Relaxed point defects in Cu2HgGeSe2S2 (C2)

Each is one defect in a periodic cell, named by the atoms that it adds and removes. Nearby atoms may have rearranged, and its site needn't be the most stable one. Unless it was free, the lattice is the bulk crystal's, which may come from another functional.

One interstitial P atom (Cu12Ge6Hg6PS12Se12, charge -1), loosely relaxed in r2SCAN:
49
Lattice="3.4838 -8.4605 5.0309 3.4838 8.4605 5.0309 -5.142 0 10.0755" pbc="T T T"
S 0.478 1.229 2.012
Cu 1.123 -2.822 3.548
Cu 0.95 2.778 3.587
Se -0.635 -1.367 4.315
Hg 3.372 5.46 4.919
Se 1.557 -4.032 5.586
Se 1.411 1.585 5.625
Cu -0.295 -0.002 6.252
S 4.041 -1.539 6.984
S -2.048 1.265 6.999
S 4.004 4.117 7.019
Ge 2.159 -2.694 7.483
Ge 2.135 2.903 7.488
S 0.304 4.103 7.949
S 0.492 -1.256 7.965
Cu 4.707 -0.075 8.556
Cu -1.365 2.711 8.609
Cu -1.175 -2.405 8.886
Se 3.014 1.477 9.239
Se 2.811 -4.053 9.342
Se -3.235 -1.352 9.315
Hg 0.778 -5.637 10.08
Hg 0.904 0.142 10.174
Hg 0.695 5.705 10.343
Se 4.911 -1.315 10.648
Se -1.387 1.377 10.642
Se -1.162 -3.933 10.88
Cu 3.546 2.681 11.271
P 1.277 3.59 11.341
Cu 3.192 -2.834 11.425
Cu -3.033 -0.191 11.442
S 1.463 -1.506 12.095
Ge -0.61 2.85 12.389
Ge 5.65 -0.054 12.538
Ge -0.395 -2.678 12.694
S 3.9 1.233 13.004
S 2.425 4.036 12.977
S -2.45 4.058 12.979
S -2.263 -1.473 13.127
Cu 2.027 0.1 13.568
Se 0.31 1.653 14.315
Se 0.464 -4.1 14.41
Hg -1.575 -5.658 15.093
Hg -1.63 0.09 15.116
Se 2.189 -1.099 15.699
Cu 0.649 -2.842 16.428
Cu 0.637 2.828 16.446
Ge 3.052 0.094 17.574
S 1.246 1.352 18.067

One interstitial P atom (Cu12Ge6Hg6PS12Se12, charge +1), loosely relaxed in r2SCAN:
49
Lattice="3.4838 -8.4605 5.0309 3.4838 8.4605 5.0309 -5.142 0 10.0755" pbc="T T T"
P 0.573 1.31 2.466
Ge -1.329 0.004 2.733
Cu 1.237 -2.897 3.722
Cu 1.256 2.905 3.781
Se -0.549 -1.386 4.502
Hg 3.477 5.725 5.038
Hg 3.491 0.056 5.13
Se 1.438 1.582 5.822
Se 1.353 -4.129 5.85
Cu -0.26 -0.052 6.483
S 4.078 -1.551 7.073
S -1.998 1.294 7.109
S 4.01 4.193 7.075
Ge 2.245 -2.739 7.595
Ge 2.199 2.944 7.624
S 0.432 -1.497 8.099
S 0.312 4.104 8.093
Cu -1.266 -2.898 8.638
Cu 4.66 -0.081 8.683
Cu -1.426 2.76 8.748
Se -3.003 -1.351 9.334
Se 3.048 1.58 9.402
Se 2.968 -4.054 9.468
Hg 0.936 -5.639 10.125
Hg 0.988 0.084 10.077
Hg 0.886 5.536 10.156
S -4.42 1.199 10.562
Se -1.084 -4.015 10.767
Se 4.939 -1.226 10.831
Se -1.077 1.543 10.809
Cu 3.261 -2.817 11.543
Cu -2.92 -0.122 11.509
Cu 3.19 2.637 11.544
S 1.541 -1.435 12.109
S 1.516 4.051 12.146
Ge -0.361 -8.391 12.563
Ge -0.293 -2.626 12.556
Ge -0.354 2.89 12.634
S -2.21 -1.49 13.138
S -2.168 4.167 13.102
S 3.805 1.259 13.211
Cu 2.03 -0.02 13.788
Hg -1.994 -5.073 14.305
Se 0.392 -4.009 14.376
Se 0.367 1.598 14.487
Se 2.373 -1.31 15.799
Cu 0.659 -2.885 16.493
Cu 0.658 2.941 16.508
S 1.163 1.222 17.89

One interstitial P atom (Cu12Ge6Hg6PS12Se12, charge -2, atomic moments summing to 0.7 μB), loosely relaxed in r2SCAN:
49
Lattice="3.4838 -8.4605 5.0309 3.4838 8.4605 5.0309 -5.142 0 10.0755" pbc="T T T"
S 0.486 1.266 2.034
Cu 1.1 -2.896 3.6
Cu 0.942 2.775 3.636
Se -0.586 -1.321 4.329
Hg 3.381 5.817 5.024
Se 1.602 -4.191 5.584
Se 1.366 1.54 5.679
Cu -0.276 -0.121 6.41
S 4.046 -1.572 6.95
S 3.99 4.105 6.998
S -2.082 1.126 7.07
Ge 2.228 -2.812 7.437
Ge 2.151 2.901 7.485
S 0.506 -1.533 7.986
S 0.275 4.05 8.006
Cu -1.166 -2.976 8.527
Cu 4.651 -0.163 8.585
Cu -1.445 2.665 8.639
Se 2.942 1.464 9.23
Se 2.759 -4.128 9.382
Se -2.024 -0.75 9.907
Hg 0.697 0.343 10.086
Hg 0.845 5.537 10.123
Hg 0.779 -5.792 10.179
Se -1.226 -4.121 10.725
Se 4.761 -1.271 10.754
Se -1.194 1.95 11.006
Cu 3.442 2.632 11.26
Cu 3.115 -2.914 11.454
S 1.372 -1.513 11.926
S 1.834 4.033 11.886
Cu -2.712 0.212 11.953
Ge -0.452 -2.703 12.506
Ge 5.622 0.022 12.574
Ge -0.366 3.439 12.757
S 3.813 1.279 13.018
S -2.615 4.212 13.103
S -2.237 -1.55 13.278
Cu 1.96 0.034 13.469
P 0.129 6.424 13.663
Se 0.376 -4.109 14.27
Se 0.4 1.658 14.358
Hg -1.514 -5.819 14.962
Hg -1.581 0.18 15.154
Se 2.246 -1.301 15.446
Cu 0.635 -2.902 16.354
Cu 0.601 2.712 16.516
Ge 3.012 -0.205 17.441
S 1.25 1.147 18.034

One interstitial P atom (Cu12Ge6Hg6PS12Se12, atomic moments summing to 0.7 μB), loosely relaxed in r2SCAN:
49
Lattice="3.4838 -8.4605 5.0309 3.4838 8.4605 5.0309 -5.142 0 10.0755" pbc="T T T"
S 0.493 1.256 1.964
Cu 1.148 -2.827 3.556
Cu 1.001 2.773 3.561
Se -0.562 -1.279 4.282
Hg 3.377 5.466 4.922
Se 1.483 -4.071 5.589
Se 1.418 1.604 5.626
Cu -0.298 0.036 6.28
S 4.026 -1.542 6.986
S -2.049 1.272 7.033
S 4.002 4.127 7.025
Ge 2.149 -2.716 7.46
Ge 2.134 2.922 7.489
S 0.466 -1.289 7.943
S 0.29 4.118 7.95
Cu 4.694 -0.076 8.566
Cu -1.392 2.748 8.631
Cu -1.159 -2.396 9.023
Se 2.845 -4.063 9.315
Se -3.241 -1.338 9.332
Se 2.975 1.48 9.253
Hg 0.853 -5.665 10.085
Hg 0.835 5.773 10.113
Hg 0.891 0.065 10.154
Se 4.903 -1.317 10.639
Se -1.344 1.388 10.635
Se -1.132 -3.99 10.901
Cu 3.309 2.687 11.304
Cu 3.181 -2.848 11.398
Cu -2.998 -0.169 11.438
P 1.223 3.74 11.419
S 1.47 -1.512 12.1
Ge -0.589 2.778 12.42
Ge 5.656 -0.004 12.485
Ge -0.388 -2.674 12.691
S 3.869 1.222 13.013
S -2.378 4.045 12.972
S 2.434 4.069 13.007
S -2.255 -1.473 13.112
Cu 2.031 0.047 13.632
Se 0.325 1.626 14.338
Se 0.421 -4.091 14.427
Hg -1.629 -5.658 15.04
Hg -1.651 0.073 15.112
Se 2.242 -1.188 15.712
Cu 0.629 -2.842 16.46
Cu 0.609 2.819 16.452
Ge 3.059 0.07 17.563
S 1.239 1.321 18.038

One interstitial N atom (Cu12Ge6Hg6NS12Se12, charge -3), loosely relaxed in r2SCAN:
49
Lattice="3.4838 -8.4605 5.0309 3.4838 8.4605 5.0309 -5.142 0 10.0755" pbc="T T T"
S 0.592 1.1 2.096
Ge -1.268 0.015 2.564
Cu 0.886 3.018 3.253
Cu 1.206 -2.816 3.542
Se -0.597 -1.339 4.378
Hg 3.275 -5.512 5.046
Hg 3.347 0.023 5.138
Se 1.428 1.767 5.529
Se 0.94 -3.917 5.66
Cu -0.041 -0.007 6.353
N 3.904 -4.268 6.702
S 4.073 4.137 7.022
S 4.066 -1.326 7.15
S -1.85 1.283 7.084
Ge 2.542 -3.116 7.29
Ge 2.223 2.908 7.523
S 0.518 -1.545 7.925
S 0.458 4.207 8.08
Cu -1.262 -2.757 8.594
Cu -1.216 2.787 8.634
Cu 4.666 0.146 8.74
Se -3.013 -1.238 9.394
Se 2.89 1.584 9.425
Se 2.825 -4.012 9.576
Hg 0.75 -0.043 9.843
Hg 0.9 -5.676 10.168
Hg 0.853 5.644 10.265
Se -1.132 -3.997 10.707
Se 4.93 -1.259 10.741
Se -1.117 1.625 10.815
Cu -2.733 -0.077 11.495
Cu 3.183 -2.752 11.571
Cu 3.219 2.661 11.555
S 1.474 -1.338 12.06
S 1.512 4.049 12.203
Ge -0.26 -2.69 12.529
Ge -0.324 -8.331 12.581
Ge -0.335 2.886 12.724
S -2.14 -1.537 13.123
S -2.13 4.128 13.119
S 3.829 1.225 13.158
Cu 2.128 -0.142 13.881
Se 0.548 -4.076 14.206
Se 0.401 1.488 14.522
Hg -1.607 5.687 15.074
Se 2.186 -1.426 15.928
Cu 0.271 -3.052 16.348
Cu 0.704 2.815 16.513
S 1.297 1.431 18.21

One interstitial N atom (Cu12Ge6Hg6NS12Se12, charge -1), loosely relaxed in r2SCAN:
49
Lattice="3.4838 -8.4605 5.0309 3.4838 8.4605 5.0309 -5.142 0 10.0755" pbc="T T T"
S 0.744 1.002 1.179
N 0.056 1.36 2.667
Cu 1.179 -2.846 3.653
Cu 1.002 2.726 3.682
Se -0.574 -1.35 4.47
Hg 3.412 -0.024 5.044
Hg 3.418 5.719 4.968
Se 1.489 -4.106 5.741
Se 1.428 1.563 5.764
Cu -0.245 -0.055 6.473
S -1.994 1.303 7.037
S 4.043 4.187 7.033
S 4.056 -1.501 7.093
Ge 2.227 -2.742 7.565
Ge 2.238 2.926 7.555
Ge 2.125 -8.257 7.841
S 0.371 4.126 8.017
S 0.388 -1.533 8.074
Cu -1.35 -2.898 8.6
Cu -1.419 2.825 8.605
Cu 4.75 -0.059 8.704
Se -3.064 -1.343 9.243
Se 3.101 1.611 9.377
Se 2.988 -3.986 9.464
Hg 1.073 0.058 10.003
Hg 0.946 -5.555 10.071
Hg 0.885 5.56 10.119
Se -0.981 1.591 10.649
Se -1.119 -4.021 10.75
Se 4.981 -1.13 10.89
Cu -2.511 -0.156 11.311
Cu 3.302 -2.731 11.538
Cu 3.251 2.741 11.509
S 1.495 -1.431 12.074
S 1.482 4.048 12.11
Ge -0.368 -8.375 12.514
Ge -0.33 -2.657 12.553
Ge -0.408 2.87 12.581
S -2.218 -1.499 13.048
S -2.317 4.012 13.098
S 3.661 1.318 13.231
Cu 1.937 -0.04 13.789
Se 0.488 -3.942 14.367
Se 0.289 1.585 14.464
Hg -1.534 -5.507 14.954
Se 2.332 -1.333 15.787
Cu 0.653 2.882 16.49
Cu 0.622 -2.895 16.594
S 1.261 1.28 17.952

One interstitial N atom (Cu12Ge6Hg6NS12Se12, charge +1), loosely relaxed in r2SCAN:
49
Lattice="3.4838 -8.4605 5.0309 3.4838 8.4605 5.0309 -5.142 0 10.0755" pbc="T T T"
N 0.101 1.33 2.445
Cu 0.903 2.613 3.621
Cu 1.184 -2.835 3.655
Se -0.533 -1.306 4.461
Hg 3.376 5.621 4.962
Hg 3.451 0.019 5.05
Se 1.444 -4.09 5.759
Se 1.398 1.546 5.751
Cu -0.268 -0.056 6.496
S 4.063 -1.49 7.083
S -1.986 1.314 7.096
S 4.035 4.179 7.053
Ge 2.213 2.933 7.545
Ge 2.243 -2.725 7.582
Ge 2.132 -8.349 7.768
S 0.363 4.14 8.044
S 0.38 -1.544 8.076
Cu -1.305 -2.951 8.665
Cu 4.686 -0.011 8.689
Cu -1.401 2.819 8.678
Se -3.083 -1.408 9.27
Se 3.029 1.614 9.377
Se 3.001 -4.006 9.456
Hg 1.062 0.012 10.022
Hg 0.967 -5.572 10.111
Hg 0.885 5.588 10.117
Se -1.006 1.581 10.71
Se -1.102 -4.062 10.799
Se 4.979 -1.164 10.839
S -4.43 1.029 11.045
Cu -2.528 -0.173 11.242
Cu 3.294 -2.75 11.538
Cu 3.232 2.75 11.498
S 1.524 -1.42 12.102
S 1.462 4.071 12.12
Ge -0.345 -8.367 12.57
Ge -0.309 -2.644 12.553
Ge -0.399 2.874 12.633
S -2.213 -1.487 13.062
S -2.339 3.975 13.095
S 3.762 1.33 13.191
Cu 2.037 -0.018 13.794
Se 0.523 -3.914 14.401
Se 0.355 1.582 14.495
Hg -1.65 -5.251 14.759
Se 2.348 -1.285 15.829
Cu 0.634 2.839 16.55
Cu 0.664 -2.863 16.636
S 1.269 1.3 18.08

One interstitial N atom (Cu12Ge6Hg6NS12Se12, charge -2, atomic moments summing to 0.8 μB), loosely relaxed in r2SCAN:
49
Lattice="3.4838 -8.4605 5.0309 3.4838 8.4605 5.0309 -5.142 0 10.0755" pbc="T T T"
S 0.594 1.138 2.104
Ge -1.266 0.04 2.563
Cu 0.881 3.062 3.325
Cu 1.203 -2.834 3.524
Se -0.587 -1.341 4.358
Hg 3.339 -5.492 5.062
Hg 3.377 0.041 5.078
Se 1.013 -3.95 5.629
Se 1.388 1.69 5.587
Cu -0.117 -0.075 6.381
N 3.941 -4.242 6.784
S 4.064 4.121 7.003
S 4.045 -1.309 7.122
S -1.92 1.24 7.067
Ge 2.515 -3.074 7.319
Ge 2.207 2.919 7.5
S 0.496 -1.587 7.943
S 0.406 4.159 8.064
Cu -1.282 -2.807 8.602
Cu -1.29 2.745 8.636
Cu 4.675 0.145 8.726
Se -3.009 -1.253 9.406
Se 2.874 1.585 9.369
Se 2.812 -3.994 9.587
Hg 0.761 -0.06 9.854
Hg 0.88 -5.69 10.131
Hg 0.871 5.629 10.214
Se -1.123 -4.014 10.726
Se 4.946 -1.234 10.735
Se -1.106 1.601 10.812
Cu -2.753 -0.062 11.495
Cu 3.208 2.673 11.498
Cu 3.23 -2.732 11.589
S 1.484 -1.355 12.057
S 1.505 4.054 12.167
Ge -0.266 -2.688 12.547
Ge -0.339 -8.354 12.635
Ge -0.321 2.878 12.703
S -2.155 -1.538 13.104
S 3.833 1.255 13.115
S -2.104 4.119 13.151
Cu 2.131 -0.103 13.831
Se 0.569 -4.028 14.262
Se 0.416 1.496 14.509
Hg -1.615 5.703 15.091
Se 2.266 -1.334 15.916
Cu 0.29 -3.001 16.435
Cu 0.706 2.809 16.516
S 1.325 1.417 18.205

One interstitial N atom (Cu12Ge6Hg6NS12Se12, atomic moments summing to 0.8 μB), loosely relaxed in r2SCAN:
49
Lattice="3.4838 -8.4605 5.0309 3.4838 8.4605 5.0309 -5.142 0 10.0755" pbc="T T T"
S 0.717 1.031 1.074
N 0.06 1.361 2.553
Cu 1.184 -2.846 3.659
Cu 0.904 2.687 3.659
Se -0.542 -1.325 4.482
Hg 3.401 5.662 4.959
Hg 3.438 0.002 5.052
Se 1.467 -4.099 5.758
Se 1.425 1.562 5.757
Cu -0.238 -0.044 6.499
S 4.048 4.181 7.043
S 4.069 -1.5 7.082
S -1.987 1.304 7.073
Ge 2.237 -2.722 7.575
Ge 2.229 2.939 7.551
Ge 2.133 -8.329 7.81
S 0.369 4.136 8.037
S 0.385 -1.539 8.08
Cu -1.31 -2.946 8.635
Cu -1.409 2.825 8.641
Cu 4.71 -0.029 8.685
Se -3.067 -1.394 9.242
Se 3.055 1.609 9.372
Se 2.974 -3.979 9.468
Hg 1.06 0.038 10.023
Hg 0.953 -5.561 10.116
Hg 0.883 5.577 10.132
Se -1.004 1.574 10.676
Se -1.116 -4.047 10.78
Se 4.978 -1.15 10.861
Cu -2.532 -0.182 11.26
Cu 3.298 -2.74 11.544
Cu 3.252 2.731 11.504
S 1.508 -1.426 12.09
S 1.478 4.046 12.111
Ge -0.357 -8.373 12.546
Ge -0.326 -2.647 12.553
Ge -0.409 2.868 12.597
S -2.22 -1.493 13.062
S -2.335 3.987 13.097
S 3.742 1.327 13.214
Cu 2.005 -0.012 13.773
Se 0.503 -3.93 14.382
Se 0.321 1.579 14.463
Hg -1.605 -5.362 14.842
Se 2.342 -1.296 15.794
Cu 0.64 2.848 16.502
Cu 0.659 -2.882 16.607
S 1.271 1.298 18.022

One interstitial B atom (BCu12Ge6Hg6S12Se12, charge +3), loosely relaxed in r2SCAN:
49
Lattice="3.4838 -8.4605 5.0309 3.4838 8.4605 5.0309 -5.142 0 10.0755" pbc="T T T"
S 0.586 1.301 2.041
Ge -1.21 0.04 2.457
Cu 1.478 -3.139 3.588
Cu 1.24 2.802 3.575
Se -0.888 -1.194 4.52
Hg 3.479 -5.691 5.024
B -2.562 0.003 5.04
Se 1.451 1.553 5.623
Se 1.458 -4.103 5.724
Cu -0.048 0.015 6.593
S -2.131 1.075 6.603
S 4.095 -1.495 7.032
S 4.007 4.149 7.008
Ge 2.229 -2.688 7.501
Ge 2.21 2.864 7.457
S 0.34 4.124 7.801
S 0.379 -1.54 8.091
Cu 4.661 -0.032 8.651
Cu -1.372 -2.769 8.803
Cu -1.115 3.144 9.086
Se 3.081 -4.032 9.295
Se 2.944 1.574 9.341
Se -3.078 -1.205 9.443
Hg 0.909 -5.103 10.036
Hg 0.91 0.048 10.066
Hg 0.905 5.041 10.054
Se 4.907 -1.212 10.708
Se -1.246 -4.051 10.832
Se -1.133 1.554 10.793
Cu 2.914 3.186 11.022
Cu 3.189 -2.769 11.337
Cu -2.86 -0.041 11.513
S 1.451 -1.53 12.049
S 1.467 4.145 12.325
Ge -0.396 -2.693 12.616
Ge -0.438 -8.412 12.656
Ge -0.387 2.864 12.663
S -2.259 -1.507 13.108
S -2.178 4.154 13.112
Cu 1.877 0.026 13.548
S 3.966 1.069 13.544
Se 0.366 -4.102 14.4
Se 0.376 1.562 14.503
Hg -1.654 -0.015 15.102
Hg -1.661 5.716 15.098
Se 2.723 -1.183 15.625
Cu 0.355 -3.13 16.531
Cu 0.589 2.787 16.561
S 1.228 1.288 18.103

One interstitial B atom (BCu12Ge6Hg6S12Se12, charge +1), loosely relaxed in r2SCAN:
49
Lattice="3.4838 -8.4605 5.0309 3.4838 8.4605 5.0309 -5.142 0 10.0755" pbc="T T T"
S 0.615 1.226 2.195
Ge -1.274 0.011 2.611
Cu 1.193 -2.83 3.656
Cu 1.164 2.809 3.75
Se -0.556 -1.344 4.444
Hg 3.353 -5.859 5.264
Se 1.555 -4.042 5.723
Se 1.576 1.388 5.667
Cu -0.232 -0.058 6.446
S 4.127 -1.503 7.126
S -2.065 1.182 7.079
S 4.062 4.154 7.08
S -0.001 3.565 7.372
Ge 2.319 2.788 7.466
Ge 2.265 -2.697 7.57
S 0.38 -1.534 8.051
Cu -1.38 -2.838 8.699
B -0.714 4.592 8.714
Cu 4.676 -0.01 8.765
Cu -1.472 2.492 8.803
Se 2.956 -4.017 9.409
Se 3.003 1.645 9.442
Se -3.099 -1.28 9.469
Hg 0.951 0.08 9.93
Hg 0.793 5.594 9.851
Hg 0.96 -5.668 10.092
Se -1.072 -4.084 10.766
Se 4.909 -1.316 10.83
Se -1.099 1.477 10.888
Cu 3.295 2.88 11.54
Cu -2.843 -0.11 11.557
Cu 3.078 -2.812 11.708
S 1.478 -1.324 12.098
S 1.519 4.192 12.1
Ge -0.282 -2.681 12.52
Ge -0.287 2.963 12.62
Ge -0.431 -8.406 12.682
S -2.146 -1.582 13.132
S 3.892 1.32 13.084
S -2.212 4.084 13.093
Cu 2.141 0.056 13.767
Se 0.753 -3.934 14.362
Se 0.457 1.644 14.471
Hg -1.446 -0.066 15.095
Hg -1.676 5.623 15.076
Se 2.272 -1.121 15.888
Cu 0.744 -2.824 16.599
Cu 0.687 2.833 16.574
S 1.278 1.383 18.226

One interstitial B atom (BCu12Ge6Hg6S12Se12, charge -1), loosely relaxed in r2SCAN:
49
Lattice="3.4838 -8.4605 5.0309 3.4838 8.4605 5.0309 -5.142 0 10.0755" pbc="T T T"
S 0.599 1.257 2.175
Ge -1.268 0.016 2.609
Cu 1.135 -2.898 3.696
Cu 1.215 2.799 3.723
Se -0.673 -1.437 4.408
Hg 3.341 -6.013 5.04
Se 1.612 -4.126 5.749
Se 1.605 1.425 5.686
Cu -0.144 -0.146 6.367
S -1.808 1.183 7.149
S 4.136 4.081 7.069
S 3.861 -1.486 7.37
Ge 2.297 2.854 7.501
Ge 2.175 -2.852 7.725
S 0.493 4.052 7.91
S 0.323 -1.614 8.049
Cu -1.18 2.706 8.632
Cu -1.438 -2.883 8.743
Cu 4.778 0.091 8.746
Se 3.007 1.619 9.43
Se 2.938 -4.206 9.51
Se -2.984 -1.206 9.495
Hg 0.871 0.128 9.858
Hg 0.397 5.88 10.084
Hg 0.979 -5.848 10.273
Se -1.029 -4.164 10.753
Se 5.013 -1.244 10.769
Se -1.123 1.64 10.788
Cu 3.305 -2.814 11.458
Cu 3.293 2.885 11.518
Cu -2.776 0.004 11.561
S 1.505 -1.459 11.878
S 1.574 4.28 11.993
Ge -0.171 8.176 12.307
Ge -0.307 -2.697 12.463
Ge -0.265 3.112 12.49
S -2.229 -1.631 13.044
S 3.89 1.326 13.088
S -2.202 4.163 13.158
Cu 1.949 0.228 13.305
Se 0.571 -4.123 14.244
Se 0.431 1.837 14.299
Hg -1.571 -0.079 14.994
B 1.704 -2.743 15.17
Hg -1.457 5.715 15.193
Se 1.01 -0.953 15.323
Cu 0.735 2.744 16.556
Cu 0.604 -2.628 16.958
S 1.443 1.215 18.031

One interstitial B atom (BCu12Ge6Hg6S12Se12, atomic moments summing to 0.7 μB), loosely relaxed in r2SCAN:
49
Lattice="3.4838 -8.4605 5.0309 3.4838 8.4605 5.0309 -5.142 0 10.0755" pbc="T T T"
S 1.215 1.736 1.877
Cu 1.032 -2.765 3.589
Cu 0.701 2.694 3.817
Se -0.548 -1.037 4.15
Hg 3.424 -0.089 5.114
Hg 3.491 6.042 5.481
Se 1.459 -4.089 5.636
Se 1.388 1.52 5.735
Cu -0.345 -0.063 6.352
S -2.082 1.264 7.013
S 4.06 -1.648 7.083
S 4.018 4.111 7.068
Ge 2.072 -7.981 7.287
Ge 2.174 -2.803 7.513
Ge 2.135 2.924 7.508
S 0.371 -1.483 7.962
S 0.308 4.12 8.043
Cu -1.492 2.82 8.509
Cu -1.332 -2.785 8.74
Cu 4.543 -0.098 8.668
Se -3.081 -1.264 9.403
Se 2.933 1.624 9.372
Se 2.734 -4.085 9.456
Hg 0.711 -5.796 9.914
Hg 1.035 5.844 9.871
Hg 1.262 -0.269 9.976
Se -1.21 -4.108 10.747
Se -0.955 1.758 10.687
Se 4.692 -1.29 10.75
Cu -2.571 -0.072 11.418
Cu 3.089 -2.876 11.536
Cu 3.238 2.813 11.472
B -2.333 2.563 11.886
S 1.766 4.47 11.936
S 1.385 -1.498 12.151
Ge -0.455 -2.745 12.543
Ge 0.239 2.959 12.625
S 3.471 1.216 13.045
S -1.942 3.968 12.954
S -2.264 -1.527 13.082
Cu 1.866 -0.144 13.865
Se 0.386 -4.039 14.34
Se 0.294 1.466 14.638
Hg -1.707 -5.59 14.935
Se 2.358 -1.373 15.856
Cu 0.676 -2.969 16.511
Cu 0.624 2.758 16.597
Ge 3.067 0.054 17.623
S 1.19 1.209 18.156

One interstitial B atom (BCu12Ge6Hg6S12Se12, charge +2, atomic moments summing to 0.7 μB), loosely relaxed in r2SCAN:
49
Lattice="3.4838 -8.4605 5.0309 3.4838 8.4605 5.0309 -5.142 0 10.0755" pbc="T T T"
S 0.629 1.334 2.007
Ge -1.191 0.087 2.461
Cu 1.476 -3.137 3.582
Cu 1.224 2.8 3.594
Se -0.889 -1.203 4.504
Hg 3.474 -5.651 5.023
B -2.562 -0.003 5.038
Se 1.459 1.526 5.622
Se 1.432 -4.086 5.725
Cu -0.06 -0.027 6.541
S -2.088 1.081 6.58
S 4.086 -1.497 7.039
S 4.006 4.15 7.002
Ge 2.207 2.86 7.437
Ge 2.227 -2.696 7.512
S 0.322 4.067 7.754
S 0.392 -1.527 8.089
Cu 4.652 -0.035 8.662
Cu -1.365 -2.756 8.769
Cu -1.106 3.153 9.102
Se 3.069 -4.022 9.302
Se 2.935 1.577 9.332
Se -3.074 -1.203 9.419
Hg 0.918 -5.17 10.066
Hg 0.905 0.059 10.065
Hg 0.914 5.072 10.05
Se 4.9 -1.207 10.721
Se -1.239 -4.032 10.826
Se -1.129 1.567 10.801
Cu 2.903 3.17 11.021
Cu 3.18 -2.76 11.369
Cu -2.841 -0.048 11.488
S 1.43 -1.521 12.045
S 1.481 4.091 12.368
Ge -0.46 -8.362 12.64
Ge -0.399 -2.7 12.615
Ge -0.383 2.86 12.686
S -2.256 -1.506 13.103
S -2.181 4.148 13.128
S 3.936 1.069 13.546
Cu 1.896 -0.028 13.6
Se 0.382 -4.084 14.41
Se 0.378 1.531 14.503
Hg -1.649 -0.025 15.103
Hg -1.656 5.741 15.1
Se 2.732 -1.209 15.63
Cu 0.598 2.794 16.537
Cu 0.352 -3.131 16.551
S 1.182 1.334 18.131

One interstitial Ni atom (Cu12Ge6Hg6NiS12Se12, charge +2, atomic moments summing to 1.8 μB), loosely relaxed in r2SCAN:
49
Lattice="3.4838 -8.4605 5.0309 3.4838 8.4605 5.0309 -5.142 0 10.0755" pbc="T T T"
S 0.577 1.314 1.991
Cu 1.162 -2.836 3.64
Cu 1.133 2.807 3.606
Se -0.48 -1.186 4.35
Hg 3.486 -5.57 5.05
Hg 3.465 -0.062 5.056
Hg 3.38 5.665 5.216
Se 1.422 -4.058 5.718
Se 1.482 1.584 5.683
Cu -0.225 0.033 6.436
S -1.971 1.38 7.026
S 4.05 -1.514 7.095
S 4.06 4.119 7.089
Ge 2.198 -8.33 7.541
Ge 2.201 2.895 7.543
Ge 2.194 -2.737 7.551
S 0.332 -1.515 7.997
S 0.336 4.11 7.992
Cu -1.411 -2.846 8.64
Cu 4.617 0.035 8.658
Cu -1.42 2.832 8.652
Se -3.136 -1.218 9.333
Se 2.973 -4.061 9.379
Se 2.918 1.589 9.407
Hg 1.032 5.671 9.834
Hg 0.906 -5.566 10.029
Hg 0.936 -0.063 10.031
Se -1.138 -4.046 10.74
Se 4.887 -1.196 10.737
Se -1.135 1.492 10.669
Cu 3.231 -2.832 11.453
Cu -2.806 -0.022 11.516
Cu 3.241 2.821 11.489
S 1.484 -1.525 12.09
S 1.36 4.113 12.064
Ge -0.365 -8.195 12.569
Ge -0.373 -2.717 12.583
Ge -0.357 2.664 12.573
Ni -0.388 5.587 12.651
S -2.23 -1.527 13.083
S 3.814 1.316 13.09
S -2.131 4.062 13.062
Cu 2.065 -0.031 13.669
Se 0.394 -4.049 14.424
Se 0.4 1.491 14.503
Se 2.433 -1.282 15.855
Cu 0.642 -2.855 16.528
Cu 0.675 2.832 16.52
S 1.231 1.363 18.13

One interstitial Ni atom (Cu12Ge6Hg6NiS12Se12, charge +4), loosely relaxed in r2SCAN:
49
Lattice="3.4838 -8.4605 5.0309 3.4838 8.4605 5.0309 -5.142 0 10.0755" pbc="T T T"
S 0.577 1.312 2.096
Cu 1.236 -2.864 3.631
Cu 1.193 2.839 3.684
Se -0.35 -1.163 4.378
Hg 3.268 -5.935 5.066
Hg 3.493 0.016 5.069
Hg 3.508 5.625 5.131
Se 1.478 -4.11 5.701
Se 1.467 1.614 5.77
Cu -0.189 0.04 6.525
S -2.032 1.245 7.034
S 4.069 -1.541 7.054
S 4.057 4.109 7.114
Ge 2.195 -8.384 7.569
Ge 2.229 -2.785 7.563
Ge 2.201 2.905 7.649
S 0.38 -1.552 8.033
S 0.196 4.184 8.097
Cu -1.528 2.738 8.631
Cu -1.396 -2.821 8.688
Cu 4.649 -0.067 8.673
Se 2.969 -4.073 9.434
Se -3.097 -1.289 9.444
Se 2.966 1.52 9.438
Ni -1.035 4.81 9.837
Hg 0.884 0.012 10.019
Hg 0.914 -5.61 10.084
Hg 1.323 5.772 10.196
Se -1.145 1.562 10.737
Se -1.134 -4.077 10.752
Se 4.946 -1.268 10.769
Cu 3.224 -2.809 11.494
Cu -2.827 -0.001 11.506
Cu 3.244 2.782 11.491
S 1.462 -1.483 12.05
S 1.529 4.118 12.147
Ge -0.389 -2.682 12.53
Ge -0.378 2.916 12.572
Ge -0.38 8.417 12.602
S -2.211 -1.477 13.094
S 3.839 1.308 13.119
S -2.209 4.156 13.123
Cu 2.029 0.03 13.628
Se 0.22 -4.12 14.392
Se 0.366 1.579 14.426
Se 2.328 -1.359 15.599
Cu 0.653 -2.888 16.49
Cu 0.648 2.81 16.494
S 1.245 1.225 18.018
